Relaxed structures: MoSSe on HfSeS

In the stack, the two sheets are strained by up to about 3% to share a cell.

The stack (Hf3Mo4S7Se7), relaxed in r2SCAN+rVV10:
21
Lattice="6.435 0 0 3.2175 5.5729 0 0 0 23.6823" pbc="T T F"
Se 4.29 0 7.009
Se 1.072 1.858 7.009
Se 4.29 3.715 7.009
Hf 0 0 8.607
Hf 3.217 1.858 8.606
Hf 6.435 3.715 8.606
S 2.145 0.002 9.981
S 5.362 1.857 9.985
S 2.145 3.713 9.984
Se 3.527 2.028 13.455
Se 6.749 2.029 13.457
Se 5.136 4.811 13.462
Se 8.353 4.817 13.459
Mo 0.31 0.17 15.161
Mo 3.527 0.17 15.161
Mo 1.919 2.957 15.16
Mo 5.136 2.955 15.161
S 3.527 2.028 16.691
S 6.745 2.028 16.691
S 5.136 4.814 16.691
S 8.353 4.814 16.691
